Relaxed structures: P63/mmc Ru(0001) on R-3m SrSn2As2(0001)

7 cells of Ru(0001) on 3 of SrSn2As2(0001), with [1-540] along [10-10]; the film is strained by +2.6% and +2.6% in the plane and −1.1% along its normal. The learned potential PET-MAD placed the film on the substrate, for up to three pairs of terminations. DFT then relaxed up to 6 Å on each side of the interface, with the rest of the substrate held and the rest of the film rigid, and the same atoms of each slab alone.

The interface (As12Ru42Sn12Sr6), relaxed in r2SCAN+rVV10:
72
Lattice="0 7.3261 0 -6.3446 -3.6631 0 0 0 43.2" pbc="T T F"
Sn -2.116 -1.218 7.433
Sn -4.231 2.445 7.433
Sn -0.001 2.445 7.433
As -4.23 0.004 8.82
As 0 0.004 8.82
As -2.115 3.668 8.82
Sr -4.231 -2.438 10.75
Sr -2.116 1.225 10.75
Sr -0.001 4.888 10.75
As -2.115 -1.221 12.723
As -4.23 2.442 12.723
As 0 2.442 12.723
Sn -4.23 0 14.079
Sn 0 0 14.079
Sn -2.115 3.663 14.079
Sn -4.23 -2.442 16.317
Sn -2.115 1.221 16.317
Sn 0 4.884 16.317
As -2.115 -1.221 17.674
As -4.23 2.442 17.674
As 0 2.442 17.674
Sr -4.224 0.008 19.644
Sr -6.339 3.665 19.641
Sr -2.109 3.664 19.646
As -2.117 1.207 21.639
As -6.341 1.257 21.623
As -4.195 4.887 21.609
Sn -6.324 -1.213 22.88
Sn -4.21 2.47 23.131
Sn -2.102 6.111 23.095
Ru -3.562 -1.669 25.394
Ru -6.283 -1.158 25.443
Ru -1.734 0.407 25.387
Ru -4.46 0.913 25.406
Ru -2.64 3.043 25.398
Ru -5.393 3.551 25.404
Ru -0.846 5.122 25.393
Ru -2.051 -1.159 27.387
Ru -4.752 -0.632 27.444
Ru -0.24 0.918 27.439
Ru -2.96 1.471 27.425
Ru -5.658 1.976 27.426
Ru -1.156 3.56 27.441
Ru -3.868 4.062 27.428
Ru -3.551 -1.69 29.517
Ru -6.277 -1.16 29.518
Ru -1.753 0.407 29.514
Ru -4.459 0.935 29.525
Ru -2.656 3.027 29.524
Ru -5.37 3.544 29.523
Ru -0.838 5.128 29.513
Ru -2.047 -1.161 31.636
Ru -4.766 -0.638 31.636
Ru -0.234 0.932 31.636
Ru -2.953 1.455 31.636
Ru -5.672 1.979 31.636
Ru -1.141 3.549 31.636
Ru -3.86 4.072 31.636
Ru -3.556 -1.684 33.761
Ru -6.275 -1.161 33.761
Ru -1.743 0.409 33.761
Ru -4.463 0.933 33.761
Ru -2.65 3.026 33.761
Ru -5.369 3.549 33.761
Ru -0.837 5.119 33.761
Ru -2.046 -1.161 35.785
Ru -4.765 -0.638 35.785
Ru -0.234 0.932 35.785
Ru -2.953 1.455 35.785
Ru -5.672 1.979 35.785
Ru -1.14 3.548 35.785
Ru -3.859 4.072 35.785

The strained slab of P63/mmc Ru(0001) alone (Ru42), relaxed in r2SCAN+rVV10:
42
Lattice="0 7.3261 0 -6.3446 -3.6631 0 0 0 24" pbc="T T F"
Ru -3.541 -1.671 6.829
Ru -6.26 -1.148 6.829
Ru -1.728 0.422 6.829
Ru -4.447 0.945 6.829
Ru -2.635 3.038 6.829
Ru -5.354 3.561 6.829
Ru -0.822 5.131 6.829
Ru -2.033 -1.148 8.83
Ru -4.752 -0.625 8.83
Ru -0.22 0.945 8.83
Ru -2.94 1.468 8.83
Ru -5.659 1.991 8.83
Ru -1.127 3.561 8.83
Ru -3.846 4.085 8.83
Ru -3.543 -1.673 10.931
Ru -6.262 -1.15 10.931
Ru -1.73 0.42 10.931
Ru -4.449 0.943 10.931
Ru -2.636 3.036 10.931
Ru -5.355 3.56 10.931
Ru -0.824 5.13 10.931
Ru -2.036 -1.153 13.043
Ru -4.755 -0.629 13.043
Ru -0.223 0.941 13.043
Ru -2.942 1.464 13.043
Ru -5.661 1.987 13.043
Ru -1.129 3.557 13.043
Ru -3.848 4.08 13.043
Ru -3.545 -1.675 15.169
Ru -6.264 -1.152 15.169
Ru -1.732 0.418 15.169
Ru -4.451 0.941 15.169
Ru -2.639 3.034 15.169
Ru -5.358 3.558 15.169
Ru -0.826 5.127 15.169
Ru -2.035 -1.153 17.192
Ru -4.754 -0.629 17.192
Ru -0.222 0.941 17.192
Ru -2.942 1.464 17.192
Ru -5.661 1.987 17.192
Ru -1.129 3.557 17.192
Ru -3.848 4.08 17.192
